Relaxed structures from a DFT study of SF6 adsorbed on Si(100)-(2×1), with one F on each dimer atom

They can include metastable forms and reference structures, such as a clean host or a free molecule. Learned potentials proposed many of the starting structures, and made any amorphous part.

A slab (F14H16SSi56), relaxed in r2SCAN+rVV10 with the first 32 atoms held:
87
Lattice="10.8715 0 0 0 10.8715 0 0 0 31" pbc="T T F"
H 0.805 0.805 5.004
H 6.24 0.804 5
H 1.912 1.912 5.004
H 7.35 1.914 5
H 3.523 3.523 5.004
H 8.957 3.522 5
H 4.63 4.63 5.004
H 10.068 4.632 5
H 0.804 6.24 5
H 6.241 6.241 5.004
H 7.348 7.348 5.004
H 1.914 7.35 5
H 3.522 8.957 5
H 8.959 8.959 5.004
H 4.632 10.068 5
H 10.066 10.066 5.004
Si 0 0 5.927
Si 5.436 0 5.927
Si 2.718 2.718 5.927
Si 8.154 2.718 5.927
Si 0 5.436 5.927
Si 5.436 5.436 5.927
Si 2.718 8.154 5.927
Si 8.154 8.154 5.927
Si 4.077 1.359 7.286
Si 9.513 1.359 7.286
Si 1.359 4.077 7.286
Si 6.795 4.077 7.286
Si 4.077 6.795 7.286
Si 9.513 6.795 7.286
Si 1.359 9.513 7.286
Si 6.795 9.513 7.286
Si 8.134 0.023 8.642
Si 5.456 2.7 8.643
Si 10.849 2.738 8.642
Si 8.171 5.416 8.643
Si 2.701 5.456 8.643
Si 0.023 8.134 8.642
Si 5.416 8.172 8.643
Si 2.738 10.85 8.642
Si 1.356 1.357 9.925
Si 4.08 4.08 9.934
Si 6.792 6.792 9.934
Si 9.515 9.516 9.925
Si 6.796 1.363 10.07
Si 9.509 4.077 10.069
Si 1.363 6.796 10.07
Si 4.077 9.509 10.069
Si 2.715 2.716 11.247
Si 8.156 8.157 11.247
Si 0 0.001 11.258
Si 5.436 5.436 11.274
Si 5.436 0 11.454
Si 8.149 2.724 11.469
Si 0 5.436 11.454
Si 2.723 8.149 11.469
Si 9.568 1.305 12.728
Si 4.017 1.414 12.714
Si 1.414 4.017 12.714
Si 9.459 6.856 12.714
Si 6.855 9.459 12.714
Si 1.304 9.568 12.727
Si 6.736 4.135 12.751
Si 4.135 6.737 12.752
Si 2.216 0.505 13.926
Si 0.504 2.217 13.926
Si 4.923 3.206 13.939
Si 3.205 4.924 13.939
Si 7.667 5.949 13.938
Si 5.949 7.667 13.938
Si 10.367 8.657 13.926
Si 8.656 10.368 13.927
F 2.61 0.121 15.43
F 0.12 2.61 15.431
F 5.309 2.742 15.424
F 2.741 5.31 15.424
F 8.131 5.564 15.422
F 5.563 8.131 15.422
F 10.752 8.263 15.431
F 8.262 10.752 15.431
F 5.436 5.437 16.21
F 4.326 4.331 17.795
F 6.546 4.323 17.789
S 5.44 5.437 17.807
F 6.555 6.543 17.79
F 4.335 6.55 17.795
F 5.444 5.436 19.375

A slab (F14H16SSi56), relaxed in r2SCAN+rVV10 with the first 32 atoms held:
87
Lattice="10.8715 0 0 0 10.8715 0 0 0 31" pbc="T T F"
H 0.805 0.805 5.004
H 6.24 0.804 5
H 1.912 1.912 5.004
H 7.35 1.914 5
H 3.523 3.523 5.004
H 8.957 3.522 5
H 4.63 4.63 5.004
H 10.068 4.632 5
H 0.804 6.24 5
H 6.241 6.241 5.004
H 7.348 7.348 5.004
H 1.914 7.35 5
H 3.522 8.957 5
H 8.959 8.959 5.004
H 4.632 10.068 5
H 10.066 10.066 5.004
Si 0 0 5.927
Si 5.436 0 5.927
Si 2.718 2.718 5.927
Si 8.154 2.718 5.927
Si 0 5.436 5.927
Si 5.436 5.436 5.927
Si 2.718 8.154 5.927
Si 8.154 8.154 5.927
Si 4.077 1.359 7.286
Si 9.513 1.359 7.286
Si 1.359 4.077 7.286
Si 6.795 4.077 7.286
Si 4.077 6.795 7.286
Si 9.513 6.795 7.286
Si 1.359 9.513 7.286
Si 6.795 9.513 7.286
Si 8.134 0.018 8.643
Si 5.454 2.699 8.643
Si 10.852 2.74 8.643
Si 8.175 5.417 8.643
Si 2.696 5.456 8.643
Si 0.02 8.132 8.643
Si 5.418 8.173 8.643
Si 2.737 10.854 8.643
Si 1.36 1.364 9.931
Si 4.073 4.076 9.931
Si 6.799 6.796 9.931
Si 9.512 9.508 9.93
Si 6.795 1.36 10.066
Si 9.517 4.081 10.071
Si 1.355 6.791 10.071
Si 4.077 9.513 10.065
Si 0 0 11.249
Si 2.713 2.723 11.267
Si 5.436 5.436 11.25
Si 8.159 8.149 11.267
Si 5.436 0 11.456
Si 8.155 2.72 11.454
Si 0 5.436 11.475
Si 2.717 8.152 11.454
Si 9.568 1.303 12.716
Si 4.023 1.413 12.725
Si 6.74 4.133 12.717
Si 4.132 6.739 12.717
Si 6.849 9.459 12.725
Si 1.304 9.569 12.717
Si 1.413 4.023 12.751
Si 9.459 6.849 12.751
Si 2.219 0.496 13.925
Si 0.501 2.199 13.931
Si 4.941 3.217 13.925
Si 3.236 4.934 13.932
Si 7.635 5.938 13.932
Si 5.931 7.655 13.925
Si 10.371 8.673 13.931
Si 8.653 10.376 13.925
F 2.607 0.102 15.428
F 0.095 2.538 15.443
F 5.334 2.83 15.428
F 2.898 5.338 15.444
F 7.974 5.534 15.444
F 5.538 8.043 15.428
F 10.777 8.335 15.443
F 8.265 10.77 15.428
F 0 5.436 15.868
F 1.108 4.322 17.453
F 9.758 4.328 17.45
S 0 5.436 17.459
F 1.113 6.543 17.451
F 9.763 6.55 17.453
F 0 5.436 19.03

A slab (F14H16SSi56), relaxed in r2SCAN+rVV10 with the first 32 atoms held:
87
Lattice="10.8715 0 0 0 10.8715 0 0 0 31" pbc="T T F"
H 0.805 0.805 5.004
H 6.24 0.804 5
H 1.912 1.912 5.004
H 7.35 1.914 5
H 3.523 3.523 5.004
H 8.957 3.522 5
H 4.63 4.63 5.004
H 10.068 4.632 5
H 0.804 6.24 5
H 6.241 6.241 5.004
H 7.348 7.348 5.004
H 1.914 7.35 5
H 3.522 8.957 5
H 8.959 8.959 5.004
H 4.632 10.068 5
H 10.066 10.066 5.004
Si 0 0 5.927
Si 5.436 0 5.927
Si 2.718 2.718 5.927
Si 8.154 2.718 5.927
Si 0 5.436 5.927
Si 5.436 5.436 5.927
Si 2.718 8.154 5.927
Si 8.154 8.154 5.927
Si 4.077 1.359 7.286
Si 9.513 1.359 7.286
Si 1.359 4.077 7.286
Si 6.795 4.077 7.286
Si 4.077 6.795 7.286
Si 9.513 6.795 7.286
Si 1.359 9.513 7.286
Si 6.795 9.513 7.286
Si 8.137 0.023 8.645
Si 5.46 2.699 8.645
Si 10.859 2.716 8.64
Si 8.168 5.426 8.64
Si 2.7 5.461 8.643
Si 0.023 8.136 8.645
Si 5.423 8.169 8.641
Si 2.718 10.859 8.642
Si 4.082 4.084 9.927
Si 9.524 9.523 9.935
Si 1.338 1.337 9.97
Si 9.509 4.061 10.027
Si 6.808 6.811 9.953
Si 4.062 9.51 10.034
Si 6.803 1.36 10.074
Si 1.362 6.802 10.074
Si 2.717 2.721 11.243
Si 5.443 5.444 11.264
Si 8.182 8.185 11.279
Si 10.848 10.842 11.335
Si 10.865 5.398 11.409
Si 5.406 10.862 11.416
Si 8.175 2.73 11.456
Si 2.726 8.176 11.463
Si 4.028 1.425 12.695
Si 1.422 4.029 12.706
Si 6.738 4.125 12.727
Si 4.127 6.742 12.729
Si 9.444 6.785 12.678
Si 6.799 9.447 12.698
Si 9.589 1.343 12.776
Si 1.338 9.584 12.791
Si 4.919 3.227 13.909
Si 3.227 4.925 13.912
Si 7.644 5.924 13.933
Si 5.929 7.641 13.938
Si 7.988 0.119 13.996
Si 2.268 0.543 13.971
Si 0.542 2.259 13.971
Si 0.089 7.983 13.991
F 6.913 1.228 14.429
F 1.193 6.932 14.487
F 10.235 8.425 15.335
F 2.842 0.184 15.424
F 0.152 2.78 15.435
F 8.063 5.553 15.434
F 5.557 8.05 15.442
F 8.439 10.355 15.376
F 5.192 2.936 15.459
F 2.936 5.202 15.461
F 0.189 0.069 15.758
F 1.192 9.499 17.191
S 10.866 10.463 17.42
F 0.741 0.904 17.783
F 0.006 10.05 19.003

A slab (F14H16SSi56), relaxed in r2SCAN+rVV10 with the first 32 atoms held:
87
Lattice="10.8715 0 0 0 10.8715 0 0 0 31" pbc="T T F"
H 0.805 0.805 5.004
H 6.24 0.804 5
H 1.912 1.912 5.004
H 7.35 1.914 5
H 3.523 3.523 5.004
H 8.957 3.522 5
H 4.63 4.63 5.004
H 10.068 4.632 5
H 0.804 6.24 5
H 6.241 6.241 5.004
H 7.348 7.348 5.004
H 1.914 7.35 5
H 3.522 8.957 5
H 8.959 8.959 5.004
H 4.632 10.068 5
H 10.066 10.066 5.004
Si 0 0 5.927
Si 5.436 0 5.927
Si 2.718 2.718 5.927
Si 8.154 2.718 5.927
Si 0 5.436 5.927
Si 5.436 5.436 5.927
Si 2.718 8.154 5.927
Si 8.154 8.154 5.927
Si 4.077 1.359 7.286
Si 9.513 1.359 7.286
Si 1.359 4.077 7.286
Si 6.795 4.077 7.286
Si 4.077 6.795 7.286
Si 9.513 6.795 7.286
Si 1.359 9.513 7.286
Si 6.795 9.513 7.286
Si 8.132 0.023 8.642
Si 5.452 2.703 8.644
Si 10.859 2.726 8.643
Si 8.171 5.429 8.642
Si 2.696 5.454 8.647
Si 0.022 8.128 8.643
Si 5.435 8.165 8.642
Si 2.722 10.861 8.639
Si 4.072 4.076 9.94
Si 9.512 9.509 9.923
Si 1.347 1.349 9.963
Si 9.518 4.081 10.039
Si 6.822 6.811 9.964
Si 4.073 9.511 10.022
Si 6.8 1.37 10.066
Si 1.345 6.781 10.076
Si 2.706 2.722 11.28
Si 5.446 5.439 11.257
Si 8.2 8.176 11.308
Si 10.837 10.848 11.286
Si 8.169 2.75 11.441
Si 2.73 8.159 11.416
Si 5.412 10.87 11.41
Si 10.857 5.401 11.47
Si 9.582 1.348 12.723
Si 4.043 1.415 12.716
Si 6.742 4.134 12.733
Si 4.112 6.734 12.699
Si 6.801 9.463 12.691
Si 1.34 9.576 12.699
Si 1.408 4.014 12.775
Si 9.45 6.804 12.769
Si 2.261 0.485 13.919
Si 4.934 3.224 13.923
Si 3.244 4.924 13.923
Si 7.583 5.966 13.945
Si 5.882 7.674 13.905
Si 8.043 0.104 13.977
Si 0.541 2.176 13.961
Si 0.178 8.008 14
F 1.351 6.981 14.38
F 6.993 1.169 14.548
F 10.432 5.011 15.17
F 8.688 10.3 15.257
F 2.643 0.068 15.419
F 5.503 8.077 15.409
F 10.534 8.496 15.416
F 0.196 2.379 15.512
F 5.225 2.931 15.469
F 3.01 5.243 15.475
F 7.803 5.662 15.511
F 9.414 4.016 16.948
S 10.245 5.323 16.885
F 0.809 4.762 17.054
F 10.125 5.446 18.511

A slab (F14H16SSi56), relaxed in r2SCAN+rVV10 with the first 32 atoms held:
87
Lattice="10.8715 0 0 0 10.8715 0 0 0 31" pbc="T T F"
H 0.805 0.805 5.004
H 6.24 0.804 5
H 1.912 1.912 5.004
H 7.35 1.914 5
H 3.523 3.523 5.004
H 8.957 3.522 5
H 4.63 4.63 5.004
H 10.068 4.632 5
H 0.804 6.24 5
H 6.241 6.241 5.004
H 7.348 7.348 5.004
H 1.914 7.35 5
H 3.522 8.957 5
H 8.959 8.959 5.004
H 4.632 10.068 5
H 10.066 10.066 5.004
Si 0 0 5.927
Si 5.436 0 5.927
Si 2.718 2.718 5.927
Si 8.154 2.718 5.927
Si 0 5.436 5.927
Si 5.436 5.436 5.927
Si 2.718 8.154 5.927
Si 8.154 8.154 5.927
Si 4.077 1.359 7.286
Si 9.513 1.359 7.286
Si 1.359 4.077 7.286
Si 6.795 4.077 7.286
Si 4.077 6.795 7.286
Si 9.513 6.795 7.286
Si 1.359 9.513 7.286
Si 6.795 9.513 7.286
Si 8.141 0.01 8.641
Si 5.449 2.719 8.639
Si 10.848 2.737 8.645
Si 2.718 5.449 8.642
Si 8.171 5.414 8.645
Si 0.013 8.139 8.641
Si 5.413 8.172 8.645
Si 2.736 10.848 8.644
Si 1.353 1.352 9.927
Si 6.785 6.785 9.935
Si 6.799 1.376 10.027
Si 4.099 4.098 9.968
Si 1.372 6.798 10.034
Si 9.5 9.496 9.953
Si 9.505 4.077 10.074
Si 4.074 9.505 10.073
Si 2.718 2.717 11.243
Si 5.461 5.465 11.332
Si 8.124 8.125 11.281
Si 10.866 10.862 11.264
Si 5.444 0.036 11.408
Si 0.03 5.446 11.42
Si 8.134 2.707 11.456
Si 2.708 8.131 11.46
Si 9.571 1.31 12.725
Si 4.013 1.405 12.701
Si 1.409 4.012 12.7
Si 9.509 6.865 12.7
Si 6.859 9.52 12.682
Si 1.31 9.565 12.731
Si 6.721 4.096 12.777
Si 4.098 6.723 12.783
Si 2.212 0.51 13.913
Si 0.518 2.206 13.909
Si 10.377 8.67 13.942
Si 8.66 10.386 13.933
Si 4.891 3.179 13.96
Si 3.17 4.899 13.972
Si 8.328 5.313 13.997
Si 5.349 8.311 13.993
F 9.406 4.196 14.403
F 4.254 9.364 14.501
F 6.081 7.824 15.309
F 5.283 2.638 15.426
F 2.618 5.27 15.427
F 7.904 5.919 15.402
F 10.748 8.261 15.446
F 8.242 10.766 15.432
F 2.509 0.237 15.461
F 0.243 2.495 15.46
F 5.295 5.298 15.798
S 5.939 4.793 17.335
F 4.488 4.377 17.699
F 5.923 6.293 17.727
F 6.397 4.426 18.863
